Relaxed structures from a DFT study of one Ag atom on free-standing monolayer 1H-MoSe2 with a vacancy of one Mo and three of its Se neighbours (cut from the upper face)

They can include metastable forms and reference structures, such as a clean host or a free molecule. Learned potentials proposed many of the starting structures, and made any amorphous part.

A slab (MoSe2), relaxed in r2SCAN+rVV10:
3
Lattice="3.3037 0 0 -1.6518 2.8611 0 0 0 17" pbc="T T F"
Se 1.652 0.954 6.843
Mo 0 1.907 8.5
Se 1.652 0.954 10.157

A slab (Mo26Se51), relaxed in r2SCAN+rVV10:
77
Lattice="14.8664 8.5831 0 -14.8664 8.5831 0 0 0 17" pbc="T T F"
Se -3.361 1.94 6.768
Se 3.356 1.939 6.769
Se -1.691 4.828 6.803
Se 1.687 4.827 6.804
Se -9.845 7.634 6.805
Se 9.839 7.633 6.803
Se -3.338 13.29 6.804
Se -0.001 13.288 6.769
Se 3.333 13.29 6.804
Se -8.249 4.762 6.904
Se -4.968 4.771 6.907
Se 4.964 4.77 6.907
Se 8.244 4.761 6.904
Se -6.589 7.627 6.911
Se -3.314 7.65 6.911
Se -0.002 7.645 6.903
Se 3.31 7.65 6.911
Se 6.585 7.626 6.911
Se -8.256 10.499 6.908
Se -4.971 10.474 6.911
Se -1.65 10.481 6.907
Se 1.646 10.481 6.907
Se 4.967 10.474 6.911
Se 8.251 10.499 6.907
Se -0.002 1.764 7.149
Se 13.336 7.701 7.147
Se -13.343 7.703 7.153
Mo -1.699 2.919 8.372
Mo 1.694 2.918 8.374
Mo -11.494 8.594 8.375
Mo 11.489 8.594 8.372
Mo -1.68 14.238 8.373
Mo 1.676 14.238 8.374
Mo -4.932 2.847 8.542
Mo 4.927 2.847 8.543
Mo -9.947 5.742 8.508
Mo -0.002 5.684 8.507
Mo 9.942 5.742 8.507
Mo -0.002 11.474 8.542
Mo -6.608 5.725 8.568
Mo -3.3 5.731 8.55
Mo 3.296 5.731 8.551
Mo 6.604 5.725 8.568
Mo -8.257 8.574 8.551
Mo -4.958 8.583 8.583
Mo -1.656 8.583 8.568
Mo 1.653 8.583 8.568
Mo 4.954 8.584 8.584
Mo 8.253 8.575 8.551
Mo -6.608 11.442 8.568
Mo -3.316 11.445 8.551
Mo 3.312 11.445 8.551
Mo 6.604 11.442 8.568
Se -3.136 1.811 10.122
Se 3.131 1.811 10.125
Se -0.002 13.547 10.124
Se -4.94 4.748 10.208
Se -1.629 4.693 10.151
Se 1.625 4.694 10.152
Se 4.936 4.748 10.209
Se -8.301 4.792 10.197
Se 8.297 4.791 10.197
Se -9.991 7.646 10.152
Se -6.623 7.628 10.232
Se -3.298 7.619 10.232
Se -0.002 7.584 10.197
Se 3.294 7.619 10.232
Se 6.619 7.628 10.232
Se 9.987 7.646 10.151
Se -8.288 10.486 10.209
Se -4.952 10.503 10.232
Se -1.645 10.516 10.208
Se 1.641 10.516 10.209
Se 4.949 10.503 10.232
Se 8.284 10.486 10.208
Se -3.253 13.411 10.151
Se 3.249 13.411 10.152

A slab (Mo26Se51), relaxed in r2SCAN+rVV10:
77
Lattice="14.8664 8.5831 0 -14.8664 8.5831 0 0 0 17" pbc="T T F"
Se -1.675 4.79 6.803
Se 1.7 4.759 6.845
Se 9.873 7.626 6.804
Se 11.535 10.497 6.769
Se -3.278 13.302 6.846
Se -4.979 4.758 6.906
Se 4.965 4.762 6.901
Se -9.958 7.626 6.91
Se -6.62 7.613 6.913
Se -3.319 7.626 6.891
Se 0.005 7.616 6.89
Se 3.315 7.631 6.9
Se 6.596 7.631 6.891
Se -11.539 10.449 6.857
Se -8.252 10.48 6.904
Se -4.959 10.467 6.9
Se -1.649 10.472 6.901
Se 1.657 10.477 6.904
Se 4.956 10.497 6.913
Se 8.249 10.504 6.906
Se -6.601 13.341 6.89
Se 0.04 13.339 6.858
Se 3.276 13.381 6.911
Se 6.571 13.364 6.936
Se 0.07 1.669 7.258
Se -1.416 16.26 7.258
Mo -1.667 2.88 8.374
Mo 11.532 8.574 8.374
Mo 1.719 2.901 8.487
Mo -3.299 5.71 8.537
Mo 0.006 5.666 8.509
Mo 6.617 5.725 8.547
Mo -1.657 8.56 8.547
Mo 8.264 8.572 8.537
Mo 9.946 11.415 8.537
Mo -1.659 14.216 8.489
Mo -4.912 14.315 8.51
Mo -6.618 5.715 8.577
Mo 3.307 5.724 8.556
Mo -11.573 8.626 8.564
Mo -8.27 8.574 8.562
Mo -4.962 8.567 8.566
Mo 1.657 8.566 8.556
Mo 4.959 8.583 8.566
Mo -9.909 11.434 8.553
Mo -6.598 11.435 8.556
Mo -3.311 11.427 8.556
Mo 0.001 11.435 8.553
Mo 3.299 11.445 8.563
Mo 6.601 11.444 8.577
Mo 1.602 14.279 8.565
Mo 4.898 14.33 8.582
Se 1.189 16.47 9.478
Se -1.629 4.671 10.14
Se 9.999 7.645 10.14
Se 11.747 10.375 10.119
Se 3.246 1.924 10.221
Se -4.933 4.734 10.202
Se 1.631 4.738 10.194
Se 4.968 4.764 10.206
Se -6.618 7.622 10.231
Se -3.299 7.6 10.212
Se -0.004 7.574 10.184
Se 3.305 7.62 10.221
Se 6.628 7.627 10.211
Se -9.977 7.679 10.227
Se -8.257 10.491 10.211
Se -4.954 10.48 10.221
Se -1.65 10.468 10.207
Se 1.644 10.475 10.212
Se 4.95 10.49 10.231
Se 8.293 10.476 10.203
Se -6.569 13.37 10.184
Se -3.295 13.372 10.195
Se -0.051 13.38 10.223
Se 3.221 13.37 10.228
Se 6.577 13.36 10.229

A slab (AgMo26Se51, net moment 1 μB), relaxed in r2SCAN+rVV10:
78
Lattice="14.8664 8.5831 0 -14.8664 8.5831 0 0 0 17" pbc="T T F"
Se 9.887 7.629 6.808
Se -3.34 13.288 6.756
Se 0.022 13.339 6.759
Se 3.325 13.33 6.806
Se -3.206 1.927 6.865
Se 3.281 1.924 6.871
Se -1.595 4.732 6.894
Se 1.647 4.698 6.923
Se -8.242 4.766 6.875
Se -4.923 4.755 6.886
Se 4.959 4.755 6.894
Se -6.587 7.616 6.88
Se -3.271 7.614 6.891
Se 0.028 7.586 6.922
Se 3.308 7.61 6.901
Se 6.609 7.621 6.879
Se -9.908 7.667 6.858
Se 13.223 7.66 6.862
Se -8.254 10.474 6.888
Se -4.947 10.457 6.863
Se -1.612 10.47 6.875
Se 1.664 10.473 6.89
Se 4.974 10.47 6.875
Se 8.288 10.485 6.871
Se -6.621 13.329 6.854
Se -13.505 7.871 7.419
Mo -1.697 14.265 8.338
Mo 11.556 8.52 8.424
Mo 1.696 14.298 8.394
Mo -9.928 5.739 8.505
Mo -6.584 5.712 8.536
Mo -3.27 5.706 8.545
Mo 6.622 5.714 8.534
Mo -11.5 8.618 8.519
Mo -8.238 8.565 8.547
Mo -4.935 8.568 8.54
Mo 4.968 8.573 8.547
Mo 8.281 8.569 8.523
Mo -6.587 11.429 8.523
Mo -3.29 11.44 8.498
Mo 3.325 11.449 8.525
Mo 6.625 11.432 8.526
Mo 9.948 11.418 8.527
Mo 0.02 11.492 8.51
Mo -4.932 14.296 8.469
Mo 1.711 2.814 8.601
Mo -1.633 2.882 8.595
Mo 0.02 5.663 8.58
Mo 3.313 5.703 8.559
Mo -1.627 8.576 8.553
Mo 1.67 8.576 8.563
Mo -9.897 11.431 8.553
Se -0.007 1.495 9.726
Se 9.977 7.587 10.147
Se -3.259 13.395 10.11
Se 3.27 13.403 10.145
Se -0.006 13.572 10.108
Ag -1.156 16.313 10.068
Se -4.934 4.737 10.189
Se -1.657 4.726 10.244
Se 1.692 4.697 10.235
Se 4.986 4.758 10.203
Se -9.92 7.606 10.196
Se -6.584 7.613 10.201
Se -3.284 7.622 10.204
Se 0.019 7.611 10.217
Se 3.323 7.621 10.217
Se 6.639 7.622 10.193
Se -11.531 10.428 10.244
Se 11.607 10.367 10.172
Se -8.226 10.482 10.196
Se -4.923 10.494 10.179
Se -1.624 10.528 10.173
Se 1.657 10.53 10.185
Se 4.969 10.496 10.191
Se 8.286 10.478 10.182
Se -6.563 13.35 10.161
Se 6.598 13.353 10.167

A slab (AgMo26Se51, net moment 1 μB), relaxed in r2SCAN+rVV10:
78
Lattice="14.8664 8.5831 0 -14.8664 8.5831 0 0 0 17" pbc="T T F"
Ag 0.037 15.588 5.929
Se -0.001 13.347 7.62
Se 3.312 13.332 7.65
Se -3.272 1.947 7.701
Se 3.272 1.945 7.704
Se -1.627 4.727 7.749
Se 1.623 4.725 7.75
Se -8.256 4.774 7.726
Se -4.951 4.776 7.737
Se 4.948 4.775 7.738
Se 8.253 4.772 7.727
Se -6.593 7.635 7.735
Se -3.291 7.624 7.749
Se 3.288 7.623 7.749
Se 6.59 7.634 7.734
Se -9.889 7.663 7.676
Se 9.885 7.662 7.674
Se -8.261 10.497 7.735
Se -4.952 10.48 7.731
Se -1.643 10.475 7.749
Se 1.641 10.475 7.747
Se 4.949 10.48 7.729
Se 8.259 10.498 7.733
Se -3.317 13.328 7.652
Se -0.002 7.592 7.776
Se 13.372 7.786 8.049
Se -13.382 7.798 8.063
Mo -9.943 5.748 9.346
Mo 9.939 5.747 9.347
Mo -11.488 8.6 9.317
Mo 11.487 8.602 9.312
Mo -1.685 14.273 9.255
Mo 1.681 14.27 9.26
Mo -1.671 2.837 9.414
Mo 1.67 2.833 9.414
Mo -4.95 2.864 9.386
Mo 4.948 2.864 9.388
Mo -6.606 5.729 9.389
Mo -3.296 5.715 9.4
Mo -0.002 5.662 9.423
Mo 3.293 5.714 9.4
Mo 6.604 5.73 9.39
Mo -8.256 8.578 9.388
Mo -4.947 8.583 9.402
Mo -1.651 8.577 9.416
Mo 1.648 8.577 9.415
Mo 4.945 8.583 9.4
Mo 8.253 8.578 9.385
Mo -6.6 11.445 9.383
Mo 6.597 11.445 9.381
Mo -3.305 11.46 9.381
Mo 0.001 11.478 9.377
Mo 3.303 11.459 9.378
Se -0.004 1.385 10.37
Se -4.961 4.762 11.047
Se 4.958 4.764 11.048
Se 8.288 4.786 11.02
Se -9.944 7.619 11.03
Se 9.942 7.621 11.027
Se 11.575 10.414 11.05
Se -8.258 10.496 11.041
Se -4.946 10.506 11.048
Se -1.64 10.524 11.044
Se 1.641 10.524 11.044
Se 4.944 10.505 11.046
Se 8.256 10.496 11.038
Se -3.268 13.415 11.003
Se 3.264 13.413 11.004
Se 6.575 13.368 11.019
Se -0.009 13.552 10.978
Se -1.672 4.691 11.071
Se 1.668 4.689 11.07
Se -6.61 7.632 11.053
Se -3.303 7.622 11.068
Se -0.001 7.601 11.069
Se 3.3 7.622 11.067
Se 6.608 7.633 11.052
Se -11.577 10.415 11.052

A slab (AgMo26Se51, net moment 1 μB), relaxed in r2SCAN+rVV10:
78
Lattice="14.8664 8.5831 0 -14.8664 8.5831 0 0 0 17" pbc="T T F"
Se -3.352 13.305 6.728
Se 0.002 13.337 6.711
Se 3.359 13.305 6.726
Se -8.218 4.759 6.841
Se 8.22 4.757 6.836
Se -9.865 7.65 6.776
Se 9.85 7.649 6.766
Se -13.224 7.693 6.808
Se 13.187 7.68 6.766
Se -3.168 1.967 6.895
Se 3.184 1.971 6.883
Se -1.582 4.726 6.939
Se 1.588 4.738 6.926
Se -4.913 4.761 6.887
Se 4.918 4.766 6.879
Se -6.586 7.625 6.864
Se -3.279 7.614 6.899
Se 0.001 7.609 6.932
Se 3.283 7.621 6.898
Se 6.588 7.63 6.867
Se -8.291 10.492 6.855
Se -4.962 10.469 6.851
Se -1.637 10.479 6.862
Se 1.648 10.481 6.857
Se 4.968 10.473 6.855
Se 8.296 10.495 6.862
Ag -0.046 0.21 8.338
Mo -1.721 14.303 8.295
Mo 1.725 14.297 8.296
Mo -9.921 5.732 8.446
Mo 9.921 5.732 8.442
Mo -11.54 8.525 8.379
Mo 11.516 8.504 8.377
Mo -4.924 2.846 8.532
Mo 4.93 2.849 8.523
Mo -6.589 5.719 8.521
Mo 6.593 5.719 8.518
Mo -8.268 8.572 8.504
Mo -4.951 8.584 8.531
Mo 4.953 8.587 8.534
Mo 8.272 8.575 8.509
Mo -6.616 11.436 8.498
Mo 6.621 11.437 8.505
Mo -3.306 11.472 8.482
Mo 0.009 11.508 8.475
Mo 3.306 11.471 8.484
Mo 1.607 2.906 8.646
Mo -3.279 5.711 8.567
Mo 0.005 5.709 8.613
Mo 3.283 5.716 8.56
Mo -1.651 8.603 8.558
Mo 1.651 8.608 8.556
Mo -1.595 2.905 8.674
Se -0.016 13.615 10.018
Se -9.979 7.6 10.124
Se 9.973 7.588 10.133
Se -6.581 13.358 10.134
Se -3.261 13.439 10.088
Se 3.255 13.445 10.094
Se 6.582 13.362 10.139
Se 0.01 1.801 10.223
Se -4.955 4.744 10.195
Se 4.958 4.745 10.189
Se -6.621 7.63 10.177
Se -3.309 7.648 10.209
Se 3.309 7.648 10.206
Se 6.621 7.628 10.177
Se 0.002 7.67 10.232
Se 11.587 10.34 10.162
Se -11.585 10.356 10.162
Se -8.268 10.481 10.164
Se -4.945 10.52 10.161
Se 4.947 10.521 10.164
Se 8.27 10.481 10.172
Se -1.637 10.573 10.157
Se 1.644 10.573 10.164
Se -1.674 4.781 10.289
Se 1.683 4.77 10.28

A slab (AgMo26Se51, net moment 1 μB), relaxed in r2SCAN+rVV10:
78
Lattice="14.8664 8.5831 0 -14.8664 8.5831 0 0 0 17" pbc="T T F"
Se -0.001 2.093 6.675
Se 1.685 4.866 6.849
Se -11.531 10.505 6.84
Se 11.528 10.506 6.843
Se -1.688 4.862 6.851
Se -9.842 7.609 6.894
Se 9.844 7.612 6.897
Se -3.336 13.287 6.904
Se -0.001 13.282 6.864
Se 3.334 13.285 6.904
Se -4.965 4.756 6.979
Se 4.963 4.756 6.978
Se -6.59 7.613 7.005
Se -3.315 7.646 6.998
Se 3.313 7.647 6.998
Se 6.589 7.614 7.006
Se -0.001 7.676 6.971
Se -8.259 10.477 6.993
Se -4.972 10.467 7.007
Se -1.653 10.484 7
Se 1.65 10.484 7
Se 4.97 10.467 7.007
Se 8.257 10.477 6.995
Se -6.625 13.326 6.998
Se 6.624 13.325 6.997
Se -1.537 16.271 7.163
Se 1.54 16.268 7.156
Mo -1.62 2.912 8.383
Mo 1.615 2.915 8.378
Mo -11.505 8.548 8.461
Mo 11.506 8.553 8.466
Mo -1.672 14.24 8.473
Mo 1.672 14.24 8.472
Mo -3.294 5.709 8.617
Mo -0.001 5.709 8.555
Mo 3.291 5.708 8.617
Mo -8.268 8.557 8.642
Mo 8.266 8.557 8.644
Mo -9.955 11.415 8.607
Mo -3.315 11.443 8.648
Mo 3.314 11.442 8.648
Mo 9.953 11.416 8.61
Mo -0.001 11.47 8.637
Mo -4.928 14.308 8.605
Mo 4.927 14.308 8.604
Mo -6.598 5.705 8.656
Mo 6.595 5.705 8.656
Mo -4.957 8.572 8.674
Mo -1.654 8.582 8.654
Mo 1.652 8.581 8.654
Mo 4.955 8.572 8.674
Mo -6.618 11.424 8.661
Mo 6.615 11.424 8.662
Ag 0.004 0.559 8.885
Se -3.086 1.816 10.158
Se 3.081 1.813 10.152
Se -1.592 4.659 10.194
Se 1.59 4.658 10.193
Se 0 13.542 10.222
Se -4.919 4.724 10.288
Se 4.916 4.722 10.287
Se -10 7.628 10.252
Se -6.623 7.612 10.319
Se -3.29 7.593 10.311
Se -0.001 7.58 10.278
Se 3.288 7.592 10.31
Se 6.62 7.611 10.32
Se 9.999 7.628 10.254
Se -8.316 10.472 10.293
Se -4.957 10.49 10.325
Se -1.645 10.508 10.302
Se 1.643 10.508 10.302
Se 4.954 10.49 10.325
Se 8.313 10.472 10.295
Se -6.583 13.356 10.289
Se -3.253 13.406 10.251
Se 3.252 13.406 10.25
Se 6.58 13.356 10.29

A slab (AgMo26Se51, net moment 1 μB), relaxed in r2SCAN+rVV10:
78
Lattice="14.8664 8.5831 0 -14.8664 8.5831 0 0 0 17" pbc="T T F"
Se -3.341 1.929 6.78
Se 3.312 1.92 6.777
Se -1.687 4.822 6.813
Se 1.671 4.843 6.803
Se -13.15 7.591 6.769
Se -9.823 7.607 6.785
Se 9.848 7.633 6.814
Se -3.357 13.298 6.805
Se -0.008 13.336 6.778
Se 3.366 13.287 6.785
Se -8.219 4.745 6.887
Se -4.954 4.765 6.907
Se 4.939 4.767 6.908
Se 8.223 4.761 6.904
Se -6.586 7.625 6.905
Se 6.581 7.623 6.91
Se -3.312 7.655 6.91
Se -0.012 7.665 6.903
Se 3.3 7.659 6.911
Se -8.278 10.5 6.896
Se -4.983 10.479 6.911
Se -1.659 10.505 6.909
Se 1.633 10.502 6.897
Se 4.97 10.474 6.905
Se 8.263 10.49 6.907
Se 0.014 1.718 7.196
Se -1.476 16.296 7.203
Mo -11.516 8.529 8.343
Mo 1.72 14.29 8.345
Mo -1.683 2.914 8.39
Mo 1.646 2.963 8.393
Mo 11.502 8.584 8.391
Mo -1.74 14.258 8.395
Mo -4.923 2.842 8.545
Mo 4.899 2.835 8.531
Mo -9.912 5.722 8.488
Mo -0.009 5.706 8.511
Mo 9.921 5.738 8.512
Mo -8.268 8.575 8.535
Mo -0.006 11.506 8.533
Mo 3.306 11.455 8.535
Mo -6.6 5.719 8.562
Mo -3.296 5.735 8.553
Mo 3.279 5.739 8.553
Mo 6.583 5.72 8.568
Mo -4.962 8.586 8.579
Mo -1.663 8.604 8.568
Mo 1.643 8.606 8.565
Mo 4.95 8.587 8.579
Mo 8.252 8.57 8.554
Mo -6.631 11.44 8.565
Mo 6.614 11.439 8.562
Mo -3.331 11.457 8.554
Se -3.129 1.807 10.133
Se -9.985 7.622 10.134
Se -11.781 10.361 10.101
Se 3.273 13.418 10.135
Se 0.004 13.602 10.103
Se -4.935 4.748 10.208
Se -1.628 4.706 10.16
Se 1.608 4.729 10.176
Se 4.911 4.736 10.205
Se -8.281 4.781 10.194
Se 8.27 4.785 10.198
Se -6.631 7.629 10.22
Se -3.301 7.63 10.23
Se -0.01 7.611 10.198
Se 3.285 7.635 10.228
Se 6.608 7.626 10.23
Se 9.977 7.64 10.16
Ag -13.403 7.738 10.175
Se -8.316 10.48 10.201
Se -4.97 10.503 10.228
Se -1.647 10.544 10.206
Se 1.633 10.543 10.201
Se 4.944 10.511 10.22
Se 8.287 10.482 10.208
Se -3.291 13.409 10.177

A slab (AgMo26Se51, net moment 1 μB), relaxed in r2SCAN+rVV10:
78
Lattice="14.8664 8.5831 0 -14.8664 8.5831 0 0 0 17" pbc="T T F"
Se -0.002 13.3 6.05
Se -9.889 7.643 6.128
Se 9.888 7.639 6.127
Se -3.313 13.293 6.089
Se 3.311 13.294 6.088
Se -3.259 1.918 6.164
Se 3.261 1.92 6.164
Se -4.949 4.741 6.192
Se -1.616 4.684 6.227
Se 1.618 4.683 6.229
Se 4.951 4.741 6.194
Se -6.591 7.603 6.185
Se -3.289 7.582 6.207
Se 0 7.557 6.234
Se 3.288 7.582 6.208
Se 6.591 7.602 6.185
Se -4.952 10.445 6.176
Se -1.638 10.441 6.193
Se 1.638 10.442 6.192
Se 4.952 10.445 6.174
Se -8.26 10.467 6.187
Se 8.261 10.466 6.185
Se -6.609 13.327 6.171
Se 6.61 13.327 6.17
Se -13.385 7.798 6.525
Se 13.389 7.797 6.53
Mo -1.662 14.266 7.658
Mo 1.659 14.267 7.655
Mo -6.61 5.698 7.84
Mo 6.611 5.699 7.841
Mo -8.25 8.549 7.84
Mo 8.25 8.549 7.839
Mo -11.496 8.578 7.769
Mo 11.495 8.574 7.767
Mo -9.913 11.414 7.846
Mo -6.595 11.416 7.83
Mo -3.303 11.424 7.821
Mo 3.302 11.425 7.819
Mo 6.595 11.416 7.828
Mo 9.914 11.413 7.844
Mo -0.001 11.462 7.82
Mo -4.922 14.303 7.791
Mo 4.921 14.304 7.789
Mo -1.666 2.774 7.876
Mo 1.667 2.773 7.878
Mo 0 5.641 7.897
Mo -3.302 5.675 7.862
Mo 3.303 5.676 7.863
Mo -1.646 8.546 7.869
Mo 1.647 8.546 7.869
Mo -4.947 8.552 7.853
Mo 4.947 8.553 7.852
Se 0 1.294 9.032
Se -3.237 13.394 9.421
Se 3.236 13.396 9.417
Se -0.001 13.543 9.401
Se -4.975 4.729 9.503
Se -1.671 4.663 9.54
Se 1.672 4.663 9.54
Se 4.975 4.731 9.505
Se -9.944 7.588 9.477
Se -6.609 7.6 9.505
Se -3.304 7.594 9.519
Se 0 7.587 9.532
Se 3.305 7.595 9.519
Se 6.61 7.602 9.505
Se 9.944 7.589 9.477
Se -11.565 10.39 9.516
Se 11.565 10.387 9.513
Se -8.247 10.465 9.493
Se -4.94 10.48 9.495
Se -1.641 10.502 9.488
Se 1.642 10.504 9.487
Se 4.94 10.481 9.493
Se 8.247 10.465 9.491
Se -6.564 13.34 9.467
Se 6.564 13.339 9.464
Ag 0.001 2.947 10.95

A slab (AgMo26Se51, net moment 1 μB), relaxed in r2SCAN+rVV10:
78
Lattice="14.8664 8.5831 0 -14.8664 8.5831 0 0 0 17" pbc="T T F"
Se 0 13.293 6.746
Ag -0.001 1.44 6.835
Se -9.86 7.645 6.833
Se 9.859 7.646 6.834
Se -3.321 13.303 6.8
Se 3.32 13.303 6.8
Se -3.252 1.937 6.884
Se 3.25 1.937 6.885
Se -1.615 4.727 6.928
Se 1.614 4.728 6.928
Se -4.944 4.756 6.913
Se 4.943 4.756 6.912
Se -6.585 7.616 6.908
Se -3.288 7.606 6.924
Se 0 7.594 6.941
Se 3.287 7.606 6.924
Se 6.585 7.616 6.909
Se -8.268 10.481 6.908
Se -4.957 10.46 6.894
Se -1.643 10.459 6.903
Se 1.642 10.459 6.903
Se 4.956 10.46 6.894
Se 8.267 10.481 6.908
Se -6.62 13.337 6.891
Se 6.62 13.337 6.891
Se -13.311 7.777 7.131
Se 13.31 7.778 7.133
Mo -1.648 14.273 8.353
Mo 1.648 14.273 8.353
Mo -11.47 8.565 8.47
Mo 11.469 8.566 8.471
Mo -6.599 11.428 8.55
Mo -3.304 11.443 8.533
Mo 3.303 11.443 8.533
Mo 6.599 11.428 8.55
Mo 0 11.478 8.526
Mo -4.928 14.316 8.504
Mo 4.928 14.316 8.504
Mo -1.639 2.839 8.601
Mo 1.637 2.84 8.602
Mo -6.602 5.71 8.563
Mo -3.293 5.698 8.578
Mo 0 5.679 8.599
Mo 3.293 5.698 8.578
Mo 6.601 5.71 8.562
Mo -8.25 8.561 8.56
Mo -4.944 8.571 8.573
Mo -1.646 8.572 8.583
Mo 1.646 8.572 8.583
Mo 4.943 8.571 8.573
Mo 8.249 8.561 8.56
Mo -9.924 11.429 8.564
Mo 9.923 11.429 8.565
Se 0 1.558 9.912
Se -3.228 13.417 10.123
Se 3.228 13.416 10.124
Se 0 13.561 10.106
Se -4.958 4.744 10.226
Se 4.957 4.744 10.226
Se -9.937 7.593 10.2
Se -6.604 7.615 10.226
Se -3.298 7.615 10.238
Se -0.001 7.615 10.246
Se 3.297 7.615 10.238
Se 6.603 7.615 10.226
Se 9.937 7.593 10.2
Se -11.579 10.384 10.214
Se 11.578 10.385 10.215
Se -8.257 10.48 10.21
Se -4.939 10.499 10.213
Se -1.64 10.526 10.201
Se 1.64 10.526 10.201
Se 4.938 10.498 10.214
Se 8.256 10.48 10.211
Se -6.569 13.351 10.185
Se 6.569 13.351 10.185
Se -1.661 4.71 10.253
Se 1.661 4.71 10.254

A slab (Mo26Se51), relaxed in r2SCAN+rVV10:
77
Lattice="14.8664 8.5831 0 -14.8664 8.5831 0 0 0 17" pbc="T T F"
Se -9.887 7.677 6.846
Se 9.889 7.677 6.847
Se -3.318 13.321 6.803
Se 0 13.325 6.769
Se 3.32 13.321 6.803
Se -3.287 1.95 6.857
Se 3.288 1.951 6.856
Se -1.632 4.731 6.91
Se 1.634 4.732 6.91
Se -8.26 4.781 6.89
Se -4.956 4.781 6.904
Se 4.958 4.781 6.903
Se 8.262 4.781 6.89
Se -6.592 7.639 6.9
Se -3.29 7.628 6.913
Se 0.001 7.594 6.936
Se 3.292 7.628 6.913
Se 6.594 7.64 6.9
Se -8.251 10.504 6.901
Se -4.952 10.48 6.892
Se -1.638 10.476 6.906
Se 1.638 10.476 6.906
Se 4.953 10.48 6.892
Se 8.253 10.503 6.902
Se -13.377 7.809 7.253
Se 13.381 7.811 7.258
Mo -1.668 14.284 8.374
Mo 1.669 14.283 8.372
Mo -9.948 5.756 8.509
Mo 9.95 5.756 8.51
Mo -11.489 8.624 8.486
Mo 11.49 8.623 8.489
Mo -6.591 11.453 8.547
Mo -3.303 11.455 8.538
Mo 0 11.49 8.537
Mo 3.304 11.455 8.537
Mo 6.593 11.452 8.548
Mo -1.692 2.832 8.564
Mo 1.693 2.833 8.563
Mo -4.955 2.868 8.554
Mo 4.956 2.869 8.553
Mo -6.611 5.736 8.556
Mo -3.297 5.718 8.563
Mo 0.001 5.662 8.581
Mo 3.299 5.719 8.562
Mo 6.613 5.736 8.556
Mo -8.248 8.587 8.556
Mo -4.946 8.587 8.567
Mo -1.647 8.579 8.577
Mo 1.648 8.579 8.577
Mo 4.947 8.587 8.567
Mo 8.25 8.586 8.557
Se 0.002 1.381 9.476
Se -3.238 13.421 10.141
Se 3.239 13.421 10.139
Se 0.001 13.571 10.119
Se -1.668 4.688 10.227
Se 1.671 4.689 10.227
Se -8.301 4.794 10.184
Se -4.964 4.771 10.212
Se 4.965 4.771 10.211
Se 8.303 4.794 10.184
Se -9.941 7.629 10.193
Se -6.607 7.637 10.222
Se -3.299 7.625 10.231
Se 0.001 7.601 10.229
Se 3.3 7.626 10.231
Se 6.608 7.637 10.222
Se 9.942 7.628 10.195
Se -11.569 10.434 10.221
Se 11.571 10.434 10.223
Se -8.248 10.505 10.207
Se -4.939 10.511 10.212
Se -1.64 10.528 10.203
Se 1.64 10.528 10.202
Se 4.94 10.511 10.212
Se 8.25 10.505 10.207
